Relaxed surfaces of ScV3Sr8O16 (P-1)

Miller indices refer to the conventional cell with roughly a = 7.8 Å, b = 7.8 Å, c = 6.9 Å, alpha = 106.6°, beta = 106.5°, gamma = 90.0°. A slab's termination, or an adsorbate's site, needn't be the most stable one. Unless it was free, the lattice is the bulk crystal's, which may come from another functional.

A (001) slab (32 O, 2 Sc, 16 Sr and 6 V atoms, net moment 4 μB), relaxed in r2SCAN+U:
56
Lattice="7.7291 0 0 0.0027 7.7931 0 0 0 25.8645" pbc="T T F"
O 5.805 1.967 6.447
O 1.934 1.965 6.527
O 5.723 5.835 6.644
O 1.854 5.853 6.648
Sr 0.061 0.114 6.731
Sr 3.86 0.085 6.749
Sr 0.058 3.821 6.74
Sr 3.862 3.834 6.753
O 1.936 0.004 8.515
O 0.102 1.957 8.523
O 3.777 1.953 8.529
Sc 5.806 1.96 8.544
O 1.94 3.918 8.532
O 5.801 4.005 8.542
V 1.978 5.861 8.498
O 3.861 5.861 8.519
V 5.859 5.863 8.462
O 7.658 5.861 8.499
O 5.798 7.708 8.499
V 1.942 1.956 8.558
Sr 3.866 3.92 10.347
Sr 0.015 0.027 10.378
Sr 3.874 0.012 10.38
Sr 0.016 3.904 10.373
O 1.856 5.876 10.441
O 5.769 5.887 10.46
O 1.917 1.935 10.552
O 5.816 1.902 10.627
O 3.833 3.974 12.737
O 0.004 3.944 12.811
O 0.062 0.002 12.921
O 3.883 7.782 12.903
Sr 1.905 1.973 12.991
Sr 5.784 1.954 13.017
Sr 1.904 5.849 12.987
Sr 5.776 5.862 12.984
O 5.788 0.014 14.845
O 3.848 1.871 14.821
O 7.71 1.958 14.831
O 1.819 3.917 14.84
Sc 3.844 3.915 14.82
O 5.873 3.921 14.834
V 7.708 3.919 14.807
O 7.714 5.873 14.849
O 1.99 0.013 14.862
V 3.792 0.012 14.9
V 7.673 0.014 14.865
O 3.854 5.961 14.864
Sr 5.788 2.039 16.611
Sr 1.865 2.053 16.624
Sr 1.86 5.762 16.633
Sr 5.79 5.789 16.615
O 0.066 0.026 16.715
O 3.923 0.041 16.719
O 7.715 3.914 16.835
O 3.846 3.909 16.916

A (001) slab with H added as an adsorbate (1 H, 32 O, 2 Sc, 16 Sr and 6 V atoms, net moment 5 μB), relaxed in r2SCAN+U with the first 20 atoms held:
57
Lattice="7.7291 0 0 0.0027 7.7931 0 0 0 25.8645" pbc="T T F"
O 5.805 1.967 6.447
O 1.934 1.965 6.527
O 5.723 5.835 6.644
O 1.854 5.853 6.648
Sr 0.061 0.114 6.731
Sr 3.86 0.085 6.749
Sr 0.058 3.821 6.74
Sr 3.862 3.834 6.753
O 1.936 0.004 8.515
O 0.102 1.957 8.523
O 3.777 1.953 8.529
Sc 5.806 1.96 8.544
O 1.94 3.918 8.532
O 5.801 4.005 8.542
V 1.978 5.861 8.498
O 3.861 5.861 8.519
V 5.859 5.863 8.462
O 7.658 5.861 8.499
O 5.798 7.708 8.499
V 1.942 1.956 8.558
Sr 3.869 3.918 10.336
Sr 0.011 0.025 10.362
Sr 3.871 0.008 10.382
Sr 0.023 3.899 10.387
O 1.86 5.869 10.443
O 5.766 5.882 10.459
O 1.92 1.94 10.552
O 5.81 1.916 10.627
O 3.842 3.95 12.745
O 0.014 3.935 12.843
O 0.008 0.006 12.856
O 3.85 7.757 12.884
Sr 1.927 1.928 12.998
Sr 5.798 1.923 13.016
Sr 1.918 5.88 12.996
Sr 5.799 5.887 12.985
Sc 3.86 3.906 14.72
O 7.728 1.927 14.817
V 7.727 3.905 14.838
O 7.729 5.871 14.843
O 5.805 7.782 14.837
V 7.729 7.79 14.8
V 3.859 0 14.916
O 3.856 1.908 14.904
O 1.843 3.903 14.911
O 5.881 3.904 14.895
O 3.863 5.899 14.931
O 1.922 7.784 14.855
Sr 1.833 1.898 16.589
Sr 5.884 1.903 16.59
Sr 1.843 5.888 16.599
Sr 5.881 5.887 16.597
O 3.866 0.06 16.787
O 7.72 3.893 16.847
O 7.725 7.781 16.788
O 3.873 3.928 17.212
H 3.841 3.921 18.172

A (001) slab with H added as an adsorbate (1 H, 32 O, 2 Sc, 16 Sr and 6 V atoms, net moment 5 μB), relaxed in r2SCAN+U with the first 20 atoms held:
57
Lattice="7.7291 0 0 0.0027 7.7931 0 0 0 25.8645" pbc="T T F"
O 5.805 1.967 6.447
O 1.934 1.965 6.527
O 5.723 5.835 6.644
O 1.854 5.853 6.648
Sr 0.061 0.114 6.731
Sr 3.86 0.085 6.749
Sr 0.058 3.821 6.74
Sr 3.862 3.834 6.753
O 1.936 0.004 8.515
O 0.102 1.957 8.523
O 3.777 1.953 8.529
Sc 5.806 1.96 8.544
O 1.94 3.918 8.532
O 5.801 4.005 8.542
V 1.978 5.861 8.498
O 3.861 5.861 8.519
V 5.859 5.863 8.462
O 7.658 5.861 8.499
O 5.798 7.708 8.499
V 1.942 1.956 8.558
Sr 0.005 0.017 10.322
Sr 3.859 3.916 10.337
Sr 3.862 0.009 10.395
Sr 0.008 3.898 10.404
O 1.864 5.871 10.445
O 5.776 5.883 10.464
O 1.917 1.943 10.556
O 5.84 1.92 10.632
O 3.849 3.942 12.757
O 0.005 3.953 12.849
O 0.009 7.76 12.825
O 3.833 7.773 12.855
Sr 1.993 2.024 13.013
Sr 5.737 2.029 13.032
Sr 1.979 5.795 13.011
Sr 5.713 5.801 12.997
V 7.721 0.01 14.558
V 3.848 0.016 14.935
O 5.854 0.001 14.937
O 3.867 1.865 14.864
O 7.705 1.897 14.913
O 1.83 3.9 14.873
Sc 3.853 3.919 14.933
O 5.89 3.935 14.864
V 7.719 3.929 14.93
O 3.844 5.955 14.888
O 1.858 0.028 14.951
O 0.012 5.927 14.961
Sr 1.923 1.987 16.684
Sr 5.789 1.976 16.687
Sr 1.931 5.862 16.699
Sr 5.779 5.872 16.691
O 3.858 0.004 16.861
O 7.729 3.898 16.862
O 3.859 3.904 16.97
O 7.699 0.024 17.517
H 7.706 0.035 18.482

A (001) slab with H added as an adsorbate (1 H, 32 O, 2 Sc, 16 Sr and 6 V atoms, net moment 5 μB), relaxed in r2SCAN+U with the first 20 atoms held:
57
Lattice="7.7291 0 0 0.0027 7.7931 0 0 0 25.8645" pbc="T T F"
O 5.805 1.967 6.447
O 1.934 1.965 6.527
O 5.723 5.835 6.644
O 1.854 5.853 6.648
Sr 0.061 0.114 6.731
Sr 3.86 0.085 6.749
Sr 0.058 3.821 6.74
Sr 3.862 3.834 6.753
O 1.936 0.004 8.515
O 0.102 1.957 8.523
O 3.777 1.953 8.529
Sc 5.806 1.96 8.544
O 1.94 3.918 8.532
O 5.801 4.005 8.542
V 1.978 5.861 8.498
O 3.861 5.861 8.519
V 5.859 5.863 8.462
O 7.658 5.861 8.499
O 5.798 7.708 8.499
V 1.942 1.956 8.558
Sr 0.025 3.904 10.324
Sr 0.003 0.025 10.399
Sr 3.864 0.007 10.353
Sr 3.868 3.916 10.383
O 1.854 5.867 10.442
O 5.772 5.875 10.462
O 1.91 1.944 10.555
O 5.824 1.94 10.633
O 0.064 3.947 12.798
O 3.827 3.959 12.797
O 3.842 7.777 12.806
O 7.702 7.77 12.892
Sr 1.972 1.854 13.02
Sr 5.719 1.851 13.037
Sr 1.975 5.956 13.023
Sr 5.712 5.956 13.009
V 7.704 3.913 14.535
O 1.892 0 14.905
O 5.801 0.005 14.906
V 7.699 0.007 14.941
O 3.841 1.852 14.853
O 7.703 2 14.866
Sc 3.835 3.907 14.899
O 7.698 5.81 14.912
O 3.85 5.963 14.883
V 3.842 0.006 14.965
O 1.777 3.907 15.018
O 5.913 3.908 14.985
Sr 1.928 1.959 16.684
Sr 5.757 1.973 16.686
Sr 5.761 5.829 16.693
Sr 1.924 5.851 16.686
O 0.034 0.025 16.814
O 3.851 0.031 16.876
O 3.865 3.904 16.968
O 7.642 3.911 17.554
H 7.655 3.901 18.517

A (001) slab with H added as an adsorbate (1 H, 32 O, 2 Sc, 16 Sr and 6 V atoms, net moment 5 μB), relaxed in r2SCAN+U with the first 20 atoms held:
57
Lattice="7.7291 0 0 0.0027 7.7931 0 0 0 25.8645" pbc="T T F"
O 5.805 1.967 6.447
O 1.934 1.965 6.527
O 5.723 5.835 6.644
O 1.854 5.853 6.648
Sr 0.061 0.114 6.731
Sr 3.86 0.085 6.749
Sr 0.058 3.821 6.74
Sr 3.862 3.834 6.753
O 1.936 0.004 8.515
O 0.102 1.957 8.523
O 3.777 1.953 8.529
Sc 5.806 1.96 8.544
O 1.94 3.918 8.532
O 5.801 4.005 8.542
V 1.978 5.861 8.498
O 3.861 5.861 8.519
V 5.859 5.863 8.462
O 7.658 5.861 8.499
O 5.798 7.708 8.499
V 1.942 1.956 8.558
Sr 0.022 3.903 10.347
Sr 0.01 0.025 10.383
Sr 3.87 0.009 10.356
Sr 3.87 3.917 10.373
O 1.856 5.868 10.443
O 5.771 5.88 10.459
O 1.914 1.943 10.553
O 5.82 1.925 10.628
O 0.005 3.943 12.8
O 3.844 3.956 12.794
O 3.844 7.775 12.812
O 0.006 7.779 12.896
Sr 1.963 1.885 13.003
Sr 5.756 1.888 13.022
Sr 1.963 5.929 13.003
Sr 5.749 5.931 12.99
V 7.721 3.915 14.62
O 3.848 1.867 14.843
O 7.726 1.977 14.831
O 1.92 0 14.881
V 3.855 0.008 14.896
O 5.791 0.011 14.865
V 7.723 0.009 14.891
Sc 3.855 3.91 14.894
O 7.721 5.839 14.861
O 3.863 5.948 14.875
O 1.774 3.913 14.997
O 5.943 3.906 14.998
Sr 1.957 1.942 16.654
Sr 5.751 1.931 16.654
Sr 1.959 5.878 16.66
Sr 5.763 5.879 16.656
O 7.716 0.02 16.758
O 3.862 0.025 16.854
O 3.857 3.898 16.953
O 7.726 3.916 17.45
H 7.727 3.904 18.413

A (001) slab with H added as an adsorbate (1 H, 32 O, 2 Sc, 16 Sr and 6 V atoms, net moment 5 μB), relaxed in r2SCAN+U with the first 20 atoms held:
57
Lattice="7.7291 0 0 0.0027 7.7931 0 0 0 25.8645" pbc="T T F"
O 5.805 1.967 6.447
O 1.934 1.965 6.527
O 5.723 5.835 6.644
O 1.854 5.853 6.648
Sr 0.061 0.114 6.731
Sr 3.86 0.085 6.749
Sr 0.058 3.821 6.74
Sr 3.862 3.834 6.753
O 1.936 0.004 8.515
O 0.102 1.957 8.523
O 3.777 1.953 8.529
Sc 5.806 1.96 8.544
O 1.94 3.918 8.532
O 5.801 4.005 8.542
V 1.978 5.861 8.498
O 3.861 5.861 8.519
V 5.859 5.863 8.462
O 7.658 5.861 8.499
O 5.798 7.708 8.499
V 1.942 1.956 8.558
Sr 3.871 0.003 10.316
Sr 0.012 0.032 10.398
Sr 0.021 3.908 10.355
Sr 3.869 3.917 10.375
O 1.855 5.872 10.439
O 5.77 5.883 10.459
O 1.922 1.939 10.556
O 5.801 1.913 10.632
O 0.003 3.934 12.798
O 3.838 3.978 12.784
O 3.834 7.695 12.793
O 0.011 0.028 12.904
Sr 1.832 2.04 13.016
Sr 5.887 2.036 13.034
Sr 1.825 5.799 13.016
Sr 5.882 5.803 13.004
V 3.85 0.019 14.528
O 5.892 3.927 14.85
O 1.97 0.033 14.904
O 5.742 0.03 14.867
V 7.719 0.036 14.93
O 3.853 1.841 14.929
O 7.722 1.953 14.903
O 1.82 3.92 14.864
Sc 3.857 3.934 14.886
O 7.726 5.885 14.898
V 7.722 3.928 14.955
O 3.858 5.999 15.009
Sr 1.946 1.997 16.668
Sr 5.772 2.001 16.664
Sr 1.925 5.859 16.669
Sr 5.792 5.858 16.669
O 7.707 7.765 16.797
O 7.711 3.917 16.87
O 3.857 3.874 16.954
O 3.85 0.053 17.502
H 3.863 0.065 18.465
